Relaxed surfaces of Ti2N (P42/mnm)

Miller indices refer to the conventional cell with roughly a = 4.9 Å, c = 3.0 Å. A slab's termination, or an adsorbate's site, needn't be the most stable one. Unless it was free, the lattice is the bulk crystal's, which may come from another functional.

A (110) slab (6 N and 12 Ti atoms), relaxed in r2SCAN:
18
Lattice="3.0219 0 0 0 6.9798 0 0 0 24.516" pbc="T T F"
Ti 0 0 7.488
N 0 3.49 8.711
N 1.511 0 8.779
Ti 1.511 2.109 8.764
Ti 1.511 4.871 8.764
Ti 0 0 10.186
Ti 0 3.49 10.853
N 0 0 12.258
Ti 1.511 1.419 12.258
N 1.511 3.49 12.258
Ti 1.511 5.561 12.258
Ti 0 3.49 13.663
Ti 0 0 14.33
N 1.511 0 15.737
Ti 1.511 2.109 15.752
N 0 3.49 15.805
Ti 1.511 4.871 15.752
Ti 0 0 17.028

A (110) slab with H added as an adsorbate (1 H, 12 N and 24 Ti atoms), relaxed in r2SCAN with the first 22 atoms held:
37
Lattice="6.0438 0 0 0 6.9798 0 0 0 24.516" pbc="T T F"
Ti 0 0 6.238
Ti 3.022 0 6.238
N 1.511 0 7.529
N 4.533 0 7.529
Ti 1.511 2.109 7.514
Ti 4.533 2.109 7.514
N 0 3.49 7.461
N 3.022 3.49 7.461
Ti 1.511 4.871 7.514
Ti 4.533 4.871 7.514
Ti 0 0 8.936
Ti 3.022 0 8.936
Ti 0 3.49 9.603
Ti 3.022 3.49 9.603
N 0 0 11.008
N 3.022 0 11.008
Ti 1.511 1.419 11.008
Ti 4.533 1.419 11.008
N 1.511 3.49 11.008
N 4.533 3.49 11.008
Ti 1.511 5.561 11.008
Ti 4.533 5.561 11.008
Ti 0.004 3.49 12.417
Ti 3.018 3.49 12.416
Ti 3.034 -0.001 13.09
Ti 6.033 0 13.09
N 1.512 0 14.477
Ti 1.512 2.115 14.456
Ti 4.533 2.106 14.497
Ti 1.511 4.863 14.456
Ti 4.534 4.872 14.496
N 4.534 6.979 14.512
N 3.026 3.49 14.557
N 6.04 3.489 14.557
Ti 0.051 -0.001 15.816
Ti 2.973 6.978 15.816
H 1.512 0.001 17.056

A (110) slab with H added as an adsorbate (1 H, 12 N and 24 Ti atoms), relaxed in r2SCAN with the first 22 atoms held:
37
Lattice="6.0438 0 0 0 6.9798 0 0 0 24.516" pbc="T T F"
Ti 0 0 6.238
Ti 3.022 0 6.238
N 1.511 0 7.529
N 4.533 0 7.529
Ti 1.511 2.109 7.514
Ti 4.533 2.109 7.514
N 0 3.49 7.461
N 3.022 3.49 7.461
Ti 1.511 4.871 7.514
Ti 4.533 4.871 7.514
Ti 0 0 8.936
Ti 3.022 0 8.936
Ti 0 3.49 9.603
Ti 3.022 3.49 9.603
N 0 0 11.008
N 3.022 0 11.008
Ti 1.511 1.419 11.008
Ti 4.533 1.419 11.008
N 1.511 3.49 11.008
N 4.533 3.49 11.008
Ti 1.511 5.561 11.008
Ti 4.533 5.561 11.008
Ti 0.004 3.484 12.421
Ti 3.018 3.484 12.421
Ti 3.039 0.009 13.08
Ti 6.026 0.009 13.08
N 1.511 0.023 14.433
N 4.533 0.014 14.527
Ti 1.511 2.123 14.513
Ti 4.533 2.122 14.514
Ti 1.511 4.893 14.511
Ti 4.533 4.875 14.454
N 3.026 3.49 14.567
N 6.039 3.49 14.567
Ti 0.039 6.932 15.784
Ti 2.982 6.932 15.784
H 1.511 5.8 16.507

A (110) slab (12 N and 24 Ti atoms), relaxed in r2SCAN with the first 22 atoms held:
36
Lattice="6.0438 0 0 0 6.9798 0 0 0 24.516" pbc="T T F"
Ti 0 0 6.238
Ti 3.022 0 6.238
N 1.511 0 7.529
N 4.533 0 7.529
Ti 1.511 2.109 7.514
Ti 4.533 2.109 7.514
N 0 3.49 7.461
N 3.022 3.49 7.461
Ti 1.511 4.871 7.514
Ti 4.533 4.871 7.514
Ti 0 0 8.936
Ti 3.022 0 8.936
Ti 0 3.49 9.603
Ti 3.022 3.49 9.603
N 0 0 11.008
N 3.022 0 11.008
Ti 1.511 1.419 11.008
Ti 4.533 1.419 11.008
N 1.511 3.49 11.008
N 4.533 3.49 11.008
Ti 1.511 5.561 11.008
Ti 4.533 5.561 11.008
Ti 0 3.49 12.415
Ti 3.023 3.49 12.415
Ti 0 0 13.082
Ti 3.023 -0.001 13.083
N 1.512 0 14.484
Ti 1.512 2.109 14.505
Ti 4.533 2.109 14.503
Ti 1.511 4.87 14.506
Ti 4.534 4.869 14.502
N 4.534 6.979 14.489
N 0.001 3.489 14.562
N 3.022 3.49 14.562
Ti 0.003 -0.001 15.779
Ti 3.021 6.978 15.779
